Relaxed structures from a DFT study of these cases:
- Li vacancy in Al3Li (Pm-3m)
- interstitial Al in Al3Li (Pm-3m)
- interstitial Li in Al3Li (Pm-3m)
- Al on Li's site in Al3Li (Pm-3m)
- Al vacancy in Al3Li (Pm-3m)
- Li on Al's site in Al3Li (Pm-3m)

They can include metastable forms and reference structures, such as a clean host or a free molecule. Learned potentials proposed many of the starting structures, and made any amorphous part.

A periodic cell (Al162Li55), relaxed in r2SCAN:
217
Lattice="12.0029 0 12.0029 0 12.0029 12.0029 -12.0029 0 12.0029" pbc="T T T"
Li 0 0 0.043
Li 0 0 3.014
Al -1.927 1.927 4
Al 1.927 1.927 4
Li 0 0 4.987
Al -6.004 0 6.004
Al 6.004 0 6.004
Al 0 6.004 6.004
Al -2.151 0 6.12
Al 2.151 0 6.12
Al 0 2.151 6.12
Li -4.042 0 8.045
Li 0 0 7.958
Li 4.042 0 8.045
Al -2.029 2.029 8.039
Al 2.029 2.029 8.039
Li 0 4.042 8.045
Al -10.002 0 10.004
Al -6.001 0 10.002
Al -2.001 0 10
Al 2.001 0 10
Al 6.001 0 10.002
Al 10.002 0 10.004
Al -4.008 2.007 10.015
Al 0 2.001 10
Al 4.008 2.007 10.015
Al -2.007 4.008 10.015
Al 2.007 4.008 10.015
Al 0 6.001 10.002
Al 0 10.002 10.004
Li -7.961 0 11.959
Li -4.001 0 12.006
Li 0 0 11.999
Li 4.001 0 12.006
Li 7.961 0 11.959
Al -6 2.005 12.005
Al -2 2 12.006
Al 2 2 12.006
Al 6 2.005 12.005
Li -4.003 4.003 12.008
Li 0 4.001 12.006
Li 4.003 4.003 12.008
Al -6.001 6.001 12.005
Al -2.005 6 12.005
Al 2.005 6 12.005
Al 6.001 6.001 12.005
Li 0 7.961 11.959
Al -9.852 0 13.883
Al 9.852 0 13.883
Al 0 9.852 13.883
Al -5.999 0 14
Al -1.999 0 14.003
Al 1.999 0 14.003
Al 5.999 0 14
Al -7.992 2.013 14.002
Al -3.998 2.002 14.004
Al 0 1.999 14.003
Al 3.998 2.002 14.004
Al 7.992 2.013 14.002
Al -9.99 4.011 14.002
Al -6 4.003 14.007
Al -2.002 3.998 14.004
Al 2.002 3.998 14.004
Al 6 4.003 14.007
Al 9.99 4.011 14.002
Al -8 6.003 14.007
Al -4.003 6 14.007
Al 0 5.999 14
Al 4.003 6 14.007
Al 8 6.003 14.007
Al -6.003 8 14.007
Al -2.013 7.992 14.002
Al 2.013 7.992 14.002
Al 6.003 8 14.007
Al -4.011 9.99 14.002
Al 4.011 9.99 14.002
Li -7.987 0 16.003
Li -3.997 0 16.003
Li 0 0 16.003
Li 3.997 0 16.003
Li 7.987 0 16.003
Al -5.997 2 16.003
Al -1.999 1.999 16.003
Al 1.999 1.999 16.003
Al 5.997 2 16.003
Li -8.014 3.989 16.003
Li -3.999 3.999 16.003
Li 0 3.997 16.003
Li 3.999 3.999 16.003
Li 8.014 3.989 16.003
Al -6.001 6.001 16.003
Al -2 5.997 16.003
Al 2 5.997 16.003
Al 6.001 6.001 16.003
Li -3.989 8.014 16.003
Li 0 7.987 16.003
Li 3.989 8.014 16.003
Al -1.927 10.076 16.003
Al 1.927 10.076 16.003
Al -1.999 0 18.003
Al 1.999 0 18.003
Al -7.992 2.013 18.004
Al -3.998 2.002 18.002
Al 0 1.999 18.003
Al 3.998 2.002 18.002
Al 7.992 2.013 18.004
Al -9.99 4.011 18.004
Al -6 4.003 17.999
Al -2.002 3.998 18.002
Al 2.002 3.998 18.002
Al 6 4.003 17.999
Al 9.99 4.011 18.004
Al -8 6.003 17.999
Al -4.003 6 17.999
Al 0 5.999 18.007
Al 4.003 6 17.999
Al 8 6.003 17.999
Al -6.003 8 17.999
Al -2.013 7.992 18.004
Al 2.013 7.992 18.004
Al 6.003 8 17.999
Al -4.011 9.99 18.004
Al 4.011 9.99 18.004
Al 0 9.852 18.123
Li -4.001 0 20
Li 0 0 20.007
Li 4.001 0 20
Al -6 2.005 20.001
Al -2 2 20.001
Al 2 2 20.001
Al 6 2.005 20.001
Li -7.99 4.013 20.011
Li -4.003 4.003 19.999
Li 0 4.001 20
Li 4.003 4.003 19.999
Li 7.99 4.013 20.011
Al -9.997 6.003 20.001
Al -6.001 6.001 20.002
Al -2.005 6 20.001
Al 2.005 6 20.001
Al 6.001 6.001 20.002
Al 9.997 6.003 20.001
Li -8 8 19.999
Li -4.013 7.99 20.011
Li 0 7.961 20.048
Li 4.013 7.99 20.011
Li 8 8 19.999
Al -6.003 9.997 20.001
Al -2.029 9.974 20.042
Al 2.029 9.974 20.042
Al 6.003 9.997 20.001
Al -4.008 2.007 21.991
Al 0 2.001 22.006
Al 4.008 2.007 21.991
Al -6.001 4.004 22.005
Al -2.007 4.008 21.991
Al 2.007 4.008 21.991
Al 6.001 4.004 22.005
Al -7.999 6.001 22.005
Al -4.004 6.001 22.005
Al 0 6.001 22.005
Al 4.004 6.001 22.005
Al 7.999 6.001 22.005
Al -9.996 7.995 21.991
Al -6.001 7.999 22.005
Al -2.007 7.995 22.018
Al 2.007 7.995 22.018
Al 6.001 7.999 22.005
Al 9.996 7.995 21.991
Al -7.995 9.996 21.991
Al -4.008 9.996 22.018
Al 0 10.002 22.003
Al 4.008 9.996 22.018
Al 7.995 9.996 21.991
Al -2.029 2.029 23.968
Al 2.029 2.029 23.968
Li -4.013 4.013 23.999
Li 0 4.042 23.962
Li 4.013 4.013 23.999
Al -2.005 6.003 24.008
Al 2.005 6.003 24.008
Li -7.99 7.99 23.999
Li -4.003 8 24.011
Li 0 8.002 24.009
Li 4.003 8 24.011
Li 7.99 7.99 23.999
Al -9.974 9.974 23.968
Al -6 9.997 24.008
Al -2 10.003 24.008
Al 2 10.003 24.008
Al 6 9.997 24.008
Al 9.974 9.974 23.968
Al 0 2.151 25.886
Al 0 6.004 26.002
Al -2.002 8.005 26.007
Al 2.002 8.005 26.007
Al -3.998 10.001 26.007
Al 0 10.004 26.006
Al 3.998 10.001 26.007
Li 0 4.016 28.006
Al -2 6.006 28.006
Al 2 6.006 28.006
Li -3.999 8.004 28.006
Li 0 8.006 28.006
Li 3.999 8.004 28.006
Al -5.997 10.003 28.006
Al -1.999 10.004 28.006
Al 1.999 10.004 28.006
Al 5.997 10.003 28.006
Al -2.002 8.005 30.005
Al 2.002 8.005 30.005
Al -3.998 10.001 30.005
Al 0 10.004 30.006
Al 3.998 10.001 30.005
Li 0 8.002 32.003
Al -2 10.003 32.004
Al 2 10.003 32.004

A periodic cell (Al163Li54), relaxed in r2SCAN:
217
Lattice="12.0029 0 12.0029 0 12.0029 12.0029 -12.0029 0 12.0029" pbc="T T T"
Li 0 0 0.059
Al 0 0 3.025
Al -1.89 1.89 4.024
Al 1.89 1.89 4.024
Li 0 0 5.277
Al -6.005 0 6.007
Al 6.005 0 6.007
Al 0 6.005 6.007
Al -2.222 0 6.145
Al 2.222 0 6.145
Al 0 2.222 6.145
Li 0 0 7.975
Al -2.032 2.032 8.044
Al 2.032 2.032 8.044
Li -4.06 0 8.064
Li 4.06 0 8.064
Li 0 4.06 8.064
Al -10.003 0 10.002
Al -5.999 0 10.001
Al -2.003 0 10.001
Al 2.003 0 10.001
Al 5.999 0 10.001
Al 10.003 0 10.002
Al -4.008 2.01 10.018
Al 0 2.003 10.001
Al 4.008 2.01 10.018
Al -2.01 4.008 10.018
Al 2.01 4.008 10.018
Al 0 5.999 10.001
Al 0 10.003 10.002
Li -7.936 0 11.927
Li 7.936 0 11.927
Li 0 7.936 11.927
Li -4.001 0 12.007
Li 0 0 12
Li 4.001 0 12.007
Al -5.999 2.009 12.004
Al -1.999 1.999 12.006
Al 1.999 1.999 12.006
Al 5.999 2.009 12.004
Li -4.003 4.003 12.007
Li 0 4.001 12.007
Li 4.003 4.003 12.007
Al -6.001 6.001 12.002
Al -2.009 5.999 12.004
Al 2.009 5.999 12.004
Al 6.001 6.001 12.002
Al -9.77 0 13.831
Al 9.77 0 13.831
Al 0 9.77 13.831
Al -6.004 0 13.996
Al -2 0 14.004
Al 2 0 14.004
Al 6.004 0 13.996
Al -7.987 2.029 14.01
Al -3.998 2.002 14.004
Al 0 2 14.004
Al 3.998 2.002 14.004
Al 7.987 2.029 14.01
Al -9.974 4.016 14.01
Al -5.994 4.007 14.007
Al -2.002 3.998 14.004
Al 2.002 3.998 14.004
Al 5.994 4.007 14.007
Al 9.974 4.016 14.01
Al -7.996 6.008 14.007
Al -4.007 5.994 14.007
Al 0 6.004 13.996
Al 4.007 5.994 14.007
Al 7.996 6.008 14.007
Al -6.008 7.996 14.007
Al -2.029 7.987 14.01
Al 2.029 7.987 14.01
Al 6.008 7.996 14.007
Al -4.016 9.974 14.01
Al 4.016 9.974 14.01
Li -7.972 0 16.004
Li -4 0 16.002
Li 0 0 16.002
Li 4 0 16.002
Li 7.972 0 16.004
Al -5.995 2.002 16.004
Al -1.998 1.998 16.002
Al 1.998 1.998 16.002
Al 5.995 2.002 16.004
Li -8.007 3.996 16.008
Li -3.997 3.997 16.004
Li 0 4 16.002
Li 3.997 3.997 16.004
Li 8.007 3.996 16.008
Al -6.001 6.001 16.005
Al -2.002 5.995 16.004
Al 2.002 5.995 16.004
Al 6.001 6.001 16.005
Li -3.996 8.007 16.008
Li 0 7.972 16.004
Li 3.996 8.007 16.008
Al -1.89 10.113 16.027
Al 1.89 10.113 16.027
Al -1.999 0 17.999
Al 1.999 0 17.999
Al -7.981 2.024 18.005
Al -3.995 2.002 18.001
Al 0 1.999 17.999
Al 3.995 2.002 18.001
Al 7.981 2.024 18.005
Al -9.979 4.022 18.005
Al -5.995 4.005 18.002
Al -2.002 3.995 18.001
Al 2.002 3.995 18.001
Al 5.995 4.005 18.002
Al 9.979 4.022 18.005
Al -7.998 6.008 18.002
Al -4.005 5.995 18.002
Al 0 5.998 18.01
Al 4.005 5.995 18.002
Al 7.998 6.008 18.002
Al -6.008 7.998 18.002
Al -2.024 7.981 18.005
Al 2.024 7.981 18.005
Al 6.008 7.998 18.002
Al -4.022 9.979 18.005
Al 4.022 9.979 18.005
Al 0 9.781 18.148
Li -3.999 0 19.998
Li 0 0 20.001
Li 3.999 0 19.998
Al -5.998 2.008 20.001
Al -1.999 1.999 19.996
Al 1.999 1.999 19.996
Al 5.998 2.008 20.001
Li -7.985 4.018 20.015
Li -4.002 4.002 19.998
Li 0 3.999 19.998
Li 4.002 4.002 19.998
Li 7.985 4.018 20.015
Al -9.995 6.005 20.001
Al -6.001 6.001 20.004
Al -2.008 5.998 20.001
Al 2.008 5.998 20.001
Al 6.001 6.001 20.004
Al 9.995 6.005 20.001
Li -8.001 8.001 19.998
Li -4.018 7.985 20.015
Li 4.018 7.985 20.015
Li 8.001 8.001 19.998
Al -6.005 9.995 20.001
Al -2.032 9.971 20.047
Al 2.032 9.971 20.047
Al 6.005 9.995 20.001
Li 0 7.943 20.067
Al -4.01 2.009 21.984
Al 0 2 22.005
Al 4.01 2.009 21.984
Al -6.001 4.004 22.005
Al -2.009 4.01 21.984
Al 2.009 4.01 21.984
Al 6.001 4.004 22.005
Al -7.999 6.002 22.005
Al -4.004 6.001 22.005
Al 0 6.004 22.004
Al 4.004 6.001 22.005
Al 7.999 6.002 22.005
Al -9.994 7.993 21.984
Al -6.002 7.999 22.005
Al -2.01 7.995 22.021
Al 2.01 7.995 22.021
Al 6.002 7.999 22.005
Al 9.994 7.993 21.984
Al -7.993 9.994 21.984
Al -4.008 9.993 22.021
Al 0 10 22.004
Al 4.008 9.993 22.021
Al 7.993 9.994 21.984
Li 0 4.067 23.93
Al -2.041 2.041 23.954
Al 2.041 2.041 23.954
Li -4.017 4.017 23.998
Li 4.017 4.017 23.998
Al -2.009 6.004 24.007
Al 2.009 6.004 24.007
Li -7.986 7.986 23.998
Li -4.003 8 24.01
Li 0 8.002 24.01
Li 4.003 8 24.01
Li 7.986 7.986 23.998
Al -9.962 9.962 23.954
Al -5.999 9.994 24.007
Al -1.999 10.004 24.009
Al 1.999 10.004 24.009
Al 5.999 9.994 24.007
Al 9.962 9.962 23.954
Al 0 2.233 25.834
Al 0 5.999 25.999
Al -2.002 8.005 26.007
Al 2.002 8.005 26.007
Al -3.998 10.001 26.007
Al 0 10.003 26.007
Al 3.998 10.001 26.007
Li 0 4.031 28.007
Al -2.002 6.008 28.007
Al 2.002 6.008 28.007
Li -3.997 8.006 28.007
Li 0 8.003 28.005
Li 3.997 8.006 28.007
Al -5.995 10.001 28.007
Al -1.998 10.004 28.005
Al 1.998 10.004 28.005
Al 5.995 10.001 28.007
Al -2.002 8.008 30.004
Al 2.002 8.008 30.004
Al -3.995 10.001 30.004
Al 0 10.004 30.002
Al 3.995 10.001 30.004
Li 0 8.003 32.001
Al -1.999 10.004 31.999
Al 1.999 10.004 31.999

A periodic cell (Al163Li54), relaxed in r2SCAN:
217
Lattice="12.0029 0 12.0029 0 12.0029 12.0029 -12.0029 0 12.0029" pbc="T T T"
Al 1.991 0 1.996
Al -1.88 0 2.192
Li -4.009 0 4.026
Al -1.996 2.022 4.019
Li 0.052 0 4.057
Al -6.002 0 6.005
Al -1.995 0 6.003
Al 2.008 0 6.005
Al 6 0 5.998
Al -4 2.001 6.009
Al 0.002 2.007 6.006
Al -2.002 4.005 6.007
Li -7.992 0 7.998
Li -3.997 0 8.007
Li 0 0 8.001
Li 3.966 0 7.968
Al -5.997 2.002 8.005
Al -1.999 2.001 8.006
Al 1.992 2.005 7.998
Li -3.999 3.998 8.005
Li 0 4.001 8.002
Al -2.002 5.996 7.998
Al 5.893 0 9.871
Al -6 0 10.004
Al -1.998 0 10.004
Al 2.004 0 10.003
Al -7.999 1.999 10.004
Al -3.998 1.998 10.005
Al 0 1.999 10.004
Al 3.969 2.026 9.977
Al -5.997 3.998 10.001
Al -1.999 3.997 10.001
Al 1.992 4.005 9.998
Al -4 5.994 10.002
Al 0.002 5.997 9.996
Al -1.996 7.984 9.981
Al 8.014 1.927 10.076
Li -8 0 12.003
Li -4 0 12.003
Li 0.004 0 12.003
Li 4.045 0 12.003
Li 7.102 0 12.003
Li 9.096 0 12.003
Al 11.926 0 12.003
Al -6 1.999 12.003
Al -1.998 1.999 12.003
Al 2.004 2 12.003
Al 5.893 2.132 12.003
Li -7.992 4.005 12.003
Li -3.997 3.996 12.003
Li 0 4.002 12.003
Li 3.966 4.034 12.003
Al -6.002 5.998 12.003
Al -1.995 6 12.003
Al 2.008 5.998 12.003
Al 6 6.005 12.003
Li 0.052 7.946 12.003
Li -4.009 7.977 12.003
Al -1.88 9.811 12.003
Al 1.991 10.007 12.003
Al 8.014 1.927 13.93
Al -6 0 14.002
Al -1.998 0 14.002
Al 2.004 0 14.002
Al -11.967 2.032 14.035
Al -7.999 1.999 14.001
Al -3.998 1.998 14.001
Al 0 1.999 14.002
Al 3.969 2.026 14.029
Al -9.986 4.007 14.009
Al -5.997 3.998 14.005
Al -1.999 3.997 14.004
Al 1.992 4.005 14.008
Al 6.005 4.009 14.014
Al 10.007 4.019 14.024
Al -7.994 6.003 14.008
Al -4 5.994 14.004
Al 0.002 5.997 14.01
Al 4.008 6 14.008
Al -5.998 7.994 14.014
Al -1.996 7.984 14.024
Al 2.017 7.996 14.009
Al 0.036 9.971 14.035
Al 5.893 0 14.135
Li -7.992 0 16.008
Li -3.997 0 15.999
Li 0 0 16.005
Li 3.966 0 16.037
Al -9.986 2.006 16.01
Al -5.997 2.002 16
Al -1.999 2.001 16
Al 1.992 2.005 16.008
Al 6.005 2.011 16.011
Li -11.991 4.02 16.023
Li -7.993 4.003 16.006
Li -3.999 3.998 16.001
Li 0 4.001 16.004
Li 4 4.011 16.014
Li 8.003 3.991 15.994
Al -9.997 6.003 16.006
Al -5.994 6 16.006
Al -2.002 5.996 16.008
Al 2.006 6 16.006
Al 6.009 6.003 16.006
Al 10.001 6.007 16.008
Li -8.002 7.992 16.014
Li -4 8.012 15.994
Li 0.012 7.983 16.023
Li 4.009 8 16.006
Al -5.998 9.992 16.011
Al -1.996 9.981 16.022
Al 2.017 9.997 16.01
Al -1.995 0 18.003
Al 2.008 0 18.001
Al -7.994 2.005 18.006
Al -4 2.001 17.997
Al 0.002 2.007 18
Al 4.008 2.005 18.003
Al -9.997 4.003 18.006
Al -5.994 4.003 18.003
Al -2.002 4.005 17.999
Al 2.006 4.003 18.003
Al 6.009 4.003 18.006
Al -11.999 6.001 18.004
Al -7.995 6.001 18.004
Al -4 6.001 18.004
Al 0.004 6.001 18.004
Al 4.008 6.001 18.004
Al 8.003 6.001 18.004
Al -9.997 8 18.003
Al -5.994 8 18.006
Al -2.002 7.998 18.01
Al 2.006 8 18.006
Al 6.009 8 18.003
Al 10.001 7.998 17.999
Al -7.994 9.997 18.003
Al -4 10.002 18.012
Al 0.002 9.996 18.009
Al 4.008 9.997 18.006
Li 0.052 0 19.949
Li -4.009 0 19.98
Al -5.998 2.011 19.997
Al -1.996 2.022 19.987
Al 2.017 2.006 19.999
Li -8.002 4.011 19.995
Li -4 3.991 20.015
Li 0.012 4.02 19.986
Li 4.009 4.003 20.003
Al -9.997 6 20.003
Al -5.994 6.003 20.003
Al -2.002 6.007 20.001
Al 2.006 6.003 20.003
Al 6.009 6 20.003
Li -11.991 7.983 19.986
Li -7.993 8 20.003
Li -3.999 8.005 20.008
Li 0 8.002 20.005
Li 4 7.992 19.995
Li 8.003 8.012 20.015
Al -9.986 9.997 19.999
Al -5.997 10.001 20.008
Al -1.999 10.001 20.009
Al 1.992 9.998 20.001
Al 6.005 9.992 19.997
Al 10.007 9.981 19.987
Al -1.88 0 21.814
Al 1.991 0 22.01
Al 0.036 2.032 21.974
Al -5.998 4.009 21.995
Al -1.996 4.019 21.984
Al 2.017 4.007 22
Al -7.994 6 22
Al -4 6.009 22.005
Al 0.002 6.006 21.999
Al 4.008 6.003 22
Al -9.986 7.996 22
Al -5.997 8.005 22.004
Al -1.999 8.006 22.004
Al 1.992 7.998 22.001
Al 6.005 7.994 21.995
Al -11.967 9.971 21.974
Al -7.999 10.004 22.007
Al -3.998 10.005 22.008
Al 0 10.004 22.007
Al 3.969 9.977 21.98
Al 8.014 10.076 22.079
Al 1.991 1.996 24.006
Al -1.88 2.192 24.006
Li -4.009 4.026 24.006
Li 0.052 4.057 24.006
Al -1.995 6.003 24.006
Al 2.008 6.005 24.006
Li -7.992 7.998 24.006
Li -3.997 8.007 24.006
Li 0 8.001 24.006
Li 3.966 7.968 24.006
Al 5.893 9.871 24.006
Al -6 10.004 24.006
Al -1.998 10.004 24.006
Al 2.004 10.003 24.006
Al 8.014 10.076 25.933
Al -4 6.009 26.007
Al 0.002 6.006 26.013
Al -5.997 8.005 26.008
Al -1.999 8.006 26.007
Al 1.992 7.998 26.011
Al -7.999 10.004 26.004
Al -3.998 10.005 26.004
Al 0 10.004 26.005
Al 3.969 9.977 26.031
Li -3.999 8.005 28.004
Li 0 8.002 28.007
Al -5.997 10.001 28.003
Al -1.999 10.001 28.003
Al 1.992 9.998 28.011
Al -4 10.002 30
Al 0.002 9.996 30.003

A periodic cell (Al162Li53), relaxed in r2SCAN:
215
Lattice="12.0029 0 12.0029 0 12.0029 12.0029 -12.0029 0 12.0029" pbc="T T T"
Al -1.972 0 1.972
Al 1.972 0 1.972
Al 0 1.972 1.972
Li -3.993 0 3.993
Li 0 0 3.992
Li 3.993 0 3.993
Al -1.997 1.997 3.995
Al 1.997 1.997 3.995
Li 0 3.993 3.993
Al -6.001 0 6.001
Al -2 0 5.999
Al 2 0 5.999
Al 6.001 0 6.001
Al -4 2 6
Al 0 2 5.999
Al 4 2 6
Al -2 4 6
Al 2 4 6
Al 0 6.001 6.001
Li -8.01 0 8.01
Li -4.002 0 8.001
Li 0 0 8
Li 4.002 0 8.001
Li 8.01 0 8.01
Al -6.003 2 8.003
Al -2 2 8.001
Al 2 2 8.001
Al 6.003 2 8.003
Li -4.001 4.001 8.002
Li 0 4.002 8.001
Li 4.001 4.001 8.002
Al -2 6.003 8.003
Al 2 6.003 8.003
Li 0 8.01 8.01
Al -10.031 0 10.031
Al -6.004 0 10.003
Al -2 0 10.002
Al 2 0 10.002
Al 6.004 0 10.003
Al 10.031 0 10.031
Al -8.008 1.997 10.006
Al -4.002 2 10.003
Al 0 2 10.002
Al 4.002 2 10.003
Al 8.008 1.997 10.006
Al -6.003 4 10.003
Al -2 4.002 10.003
Al 2 4.002 10.003
Al 6.003 4 10.003
Al -4 6.003 10.003
Al 0 6.004 10.003
Al 4 6.003 10.003
Al -1.997 8.008 10.006
Al 1.997 8.008 10.006
Al 0 10.031 10.031
Li -8.011 0 12.003
Li -4.002 0 12.003
Li 0 0 12.003
Li 4.002 0 12.003
Li 8.011 0 12.003
Al -10.031 1.972 12.003
Al -6.004 2 12.003
Al -2 2 12.003
Al 2 2 12.003
Al 6.004 2 12.003
Al 10.031 1.972 12.003
Li -8.01 3.993 12.003
Li -4.002 4.002 12.003
Li 0 4.002 12.003
Li 4.002 4.002 12.003
Li 8.01 3.993 12.003
Al -6.001 6.001 12.003
Al -2 6.004 12.003
Al 2 6.004 12.003
Al 6.001 6.001 12.003
Li -3.993 8.01 12.003
Li 0 8.011 12.003
Li 3.993 8.01 12.003
Al -1.972 10.031 12.003
Al 1.972 10.031 12.003
Al -6.004 0 14.003
Al -2 0 14.003
Al 2 0 14.003
Al 6.004 0 14.003
Al -8.008 1.997 14
Al -4.002 2 14.003
Al 0 2 14.003
Al 4.002 2 14.003
Al 8.008 1.997 14
Al -10.006 3.995 14
Al -6.003 4 14.003
Al -2 4.002 14.003
Al 2 4.002 14.003
Al 6.003 4 14.003
Al 10.006 3.995 14
Al -8.003 6 14.003
Al -4 6.003 14.003
Al 0 6.004 14.003
Al 4 6.003 14.003
Al 8.003 6 14.003
Al -6 8.003 14.003
Al -1.997 8.008 14
Al 1.997 8.008 14
Al 6 8.003 14.003
Al -3.995 10.006 14
Al 0 10.031 13.975
Al 3.995 10.006 14
Li -4.002 0 16.005
Li 0 0 16.005
Li 4.002 0 16.005
Al -6.003 2 16.003
Al -2 2 16.005
Al 2 2 16.005
Al 6.003 2 16.003
Li -8.003 4 16.003
Li -4.001 4.001 16.004
Li 0 4.002 16.005
Li 4.001 4.001 16.004
Li 8.003 4 16.003
Al -10.003 6 16.003
Al -6.001 6.001 16.003
Al -2 6.003 16.003
Al 2 6.003 16.003
Al 6.001 6.001 16.003
Al 10.003 6 16.003
Li -8.002 8.002 16.004
Li -4 8.003 16.003
Li 0 8.01 15.996
Li 4 8.003 16.003
Li 8.002 8.002 16.004
Al -6 10.003 16.003
Al -1.997 10.006 15.998
Al 1.997 10.006 15.998
Al 6 10.003 16.003
Al -2 0 18.007
Al 2 0 18.007
Al -4 2 18.006
Al 0 2 18.007
Al 4 2 18.006
Al -6.001 4 18.004
Al -2 4 18.006
Al 2 4 18.006
Al 6.001 4 18.004
Al -8.003 6.001 18.004
Al -4 6.001 18.004
Al 0 6.001 18.004
Al 4 6.001 18.004
Al 8.003 6.001 18.004
Al -10.003 8.003 18.006
Al -6.001 8.003 18.004
Al -2 8.003 18.002
Al 2 8.003 18.002
Al 6.001 8.003 18.004
Al 10.003 8.003 18.006
Al -8.003 10.003 18.006
Al -4 10.003 18.002
Al 0 10.003 18.002
Al 4 10.003 18.002
Al 8.003 10.003 18.006
Li 0 0 20.013
Al -1.997 1.997 20.01
Al 1.997 1.997 20.01
Li -4 4 20.006
Li 0 3.993 20.013
Li 4 4 20.006
Al -6.001 6.001 20.005
Al -2 6 20.006
Al 2 6 20.006
Al 6.001 6.001 20.005
Li -8.003 8.003 20.006
Li -4.001 8.002 20.005
Li 0 8.001 20.004
Li 4.001 8.002 20.005
Li 8.003 8.003 20.006
Al -10.006 10.006 20.01
Al -6.003 10.003 20.006
Al -2 10.003 20.004
Al 2 10.003 20.004
Al 6.003 10.003 20.006
Al 10.006 10.006 20.01
Al 0 1.972 22.033
Al -1.997 3.995 22.009
Al 1.997 3.995 22.009
Al -4 6 22.006
Al 0 5.999 22.006
Al 4 6 22.006
Al -6.003 8.003 22.006
Al -2 8.001 22.006
Al 2 8.001 22.006
Al 6.003 8.003 22.006
Al -8.008 10.006 22.009
Al -4.002 10.003 22.006
Al 0 10.002 22.005
Al 4.002 10.003 22.006
Al 8.008 10.006 22.009
Li 0 3.992 24.006
Al -2 5.999 24.006
Al 2 5.999 24.006
Li -4.002 8.001 24.006
Li 0 8 24.006
Li 4.002 8.001 24.006
Al -6.004 10.003 24.006
Al -2 10.002 24.006
Al 2 10.002 24.006
Al 6.004 10.003 24.006
Al 0 5.999 26.006
Al -2 8.001 26.006
Al 2 8.001 26.006
Al -4.002 10.003 26.006
Al 0 10.002 26.006
Al 4.002 10.003 26.006
Li 0 8.001 28.007
Al -2 10.003 28.008
Al 2 10.003 28.008
Al 0 10.003 30.01
